Relaxed crystal structures

Sc4ZrC2N3 (R-3m), relaxed in r2SCAN:
{"group": "R-3m", "cell": {"a": 3.231, "c": 39.875}, "sites": [["Zr", "3a", 0, 0, 0], ["Sc", "6c", 0, 0, 0.4033], ["Sc", "6c", 0, 0, 0.199], ["C", "6c", 0, 0, 0.2993], ["N", "6c", 0, 0, 0.102], ["N", "3b", 0, 0, 0.5]]}

Sc5Zr2TiN8 (I4/mmm), relaxed in r2SCAN:
{"group": "I4/mmm", "cell": {"a": 6.343, "c": 8.964}, "sites": [["Ti", "2a", 0, 0, 0], ["Sc", "2b", 0, 0, 0.5], ["Zr", "4c", 0, 0.5, 0], ["Sc", "8f", 0.25, 0.25, 0.25], ["N", "4e", 0, 0, 0.244], ["N", "8h", 0.2461, 0.2461, 0], ["N", "4d", 0, 0.5, 0.25]]}

Sc2ZrBC3 (P4/mmm), relaxed in PBEsol:
{"group": "P4/mmm", "cell": {"a": 3.301, "c": 7.631}, "sites": [["Zr", "1a", 0, 0, 0], ["C", "1c", 0.5, 0.5, 0], ["C", "2g", 0, 0, 0.3062], ["Sc", "2h", 0.5, 0.5, 0.2904], ["B", "1b", 0, 0, 0.5]]}

Sc2ZrC4 (P4/mmm), relaxed in PBEsol:
{"group": "P4/mmm", "cell": {"a": 3.308, "c": 7.459}, "sites": [["Zr", "1a", 0, 0, 0], ["C", "1c", 0.5, 0.5, 0], ["C", "2g", 0, 0, 0.316], ["Sc", "2h", 0.5, 0.5, 0.2898], ["C", "1b", 0, 0, 0.5]]}

Sc5Zr2N8 (Immm), relaxed in r2SCAN:
{"group": "Immm", "cell": {"a": 6.409, "b": 6.384, "c": 9.03}, "sites": [["Zr", "2c", 0.5, 0.5, 0], ["Zr", "2d", 0.5, 0, 0.5], ["Sc", "2b", 0, 0.5, 0.5], ["Sc", "8k", 0.25, 0.25, 0.25], ["N", "4i", 0, 0, 0.2623], ["N", "8n", 0.2583, 0.2629, 0], ["N", "4j", 0.5, 0, 0.2513]]}

Sc3ZrON3 (Pm-3m), relaxed in PBEsol:
{"group": "Pm-3m", "cell": {"a": 4.474}, "sites": [["Zr", "1a", 0, 0, 0], ["Sc", "3c", 0, 0.5, 0.5], ["O", "1b", 0.5, 0.5, 0.5], ["N", "3d", 0.5, 0, 0]]}

Sc3ZrC3O (Pm-3m), relaxed in r2SCAN:
{"group": "Pm-3m", "cell": {"a": 4.631}, "sites": [["Zr", "1a", 0, 0, 0], ["Sc", "3c", 0, 0.5, 0.5], ["O", "1b", 0.5, 0.5, 0.5], ["C", "3d", 0.5, 0, 0]]}

Sc3ZrC2N2 (P4/mmm), relaxed in r2SCAN:
{"group": "P4/mmm", "cell": {"a": 4.599, "c": 4.609}, "sites": [["Zr", "1a", 0, 0, 0], ["Sc", "1c", 0.5, 0.5, 0], ["Sc", "2e", 0, 0.5, 0.5], ["C", "2f", 0, 0.5, 0], ["N", "1b", 0, 0, 0.5], ["N", "1d", 0.5, 0.5, 0.5]]}

Sc3ZrC3N (Pm-3m), relaxed in r2SCAN:
{"group": "Pm-3m", "cell": {"a": 4.646}, "sites": [["Zr", "1a", 0, 0, 0], ["Sc", "3c", 0, 0.5, 0.5], ["N", "1b", 0.5, 0.5, 0.5], ["C", "3d", 0.5, 0, 0]]}

Sc6Zr2C6NH (Fm-3m), relaxed in PBEsol:
{"group": "Fm-3m", "cell": {"a": 9.231}, "sites": [["N", "4a", 0, 0, 0], ["H", "4b", 0.5, 0.5, 0.5], ["Sc", "24e", 0.2395, 0, 0], ["Zr", "8c", 0.25, 0.25, 0.25], ["C", "24d", 0, 0.25, 0.25]]}

Sc6Zr2HC6O (Fm-3m), relaxed in PBEsol:
{"group": "Fm-3m", "cell": {"a": 9.206}, "sites": [["O", "4a", 0, 0, 0], ["H", "4b", 0.5, 0.5, 0.5], ["Sc", "24e", 0.2426, 0, 0], ["Zr", "8c", 0.25, 0.25, 0.25], ["C", "24d", 0, 0.25, 0.25]]}

Sc5Zr2AlC6O2 (I4/mmm), relaxed in r2SCAN:
{"group": "I4/mmm", "cell": {"a": 6.448, "c": 9.326}, "sites": [["Al", "2a", 0, 0, 0], ["Sc", "2b", 0, 0, 0.5], ["Zr", "4c", 0, 0.5, 0], ["Sc", "8f", 0.25, 0.25, 0.25], ["O", "4e", 0, 0, 0.2549], ["C", "8h", 0.2437, 0.2437, 0], ["C", "4d", 0, 0.5, 0.25]]}

Sc3ZrC3O (Pmmm), relaxed in r2SCAN:
{"group": "Pmmm", "cell": {"a": 6.557, "b": 3.285, "c": 4.613}, "sites": [["Zr", "1a", 0, 0, 0], ["Sc", "1b", 0.5, 0, 0], ["Sc", "2l", 0.2508, 0.5, 0.5], ["C", "1c", 0, 0, 0.5], ["O", "1d", 0.5, 0, 0.5], ["C", "2k", 0.2523, 0.5, 0]]}

Sc3ZrC3O (R-3m), relaxed in r2SCAN:
{"group": "R-3m", "cell": {"a": 3.289, "c": 68.639}, "sites": [["C", "6c", 0, 0, 0.0094], ["Sc", "6c", 0, 0, 0.3047], ["O", "6c", 0, 0, 0.38], ["Sc", "6c", 0, 0, 0.068], ["C", "6c", 0, 0, 0.2477], ["Zr", "6c", 0, 0, 0.439], ["C", "6c", 0, 0, 0.1264], ["Sc", "6c", 0, 0, 0.1898]]}
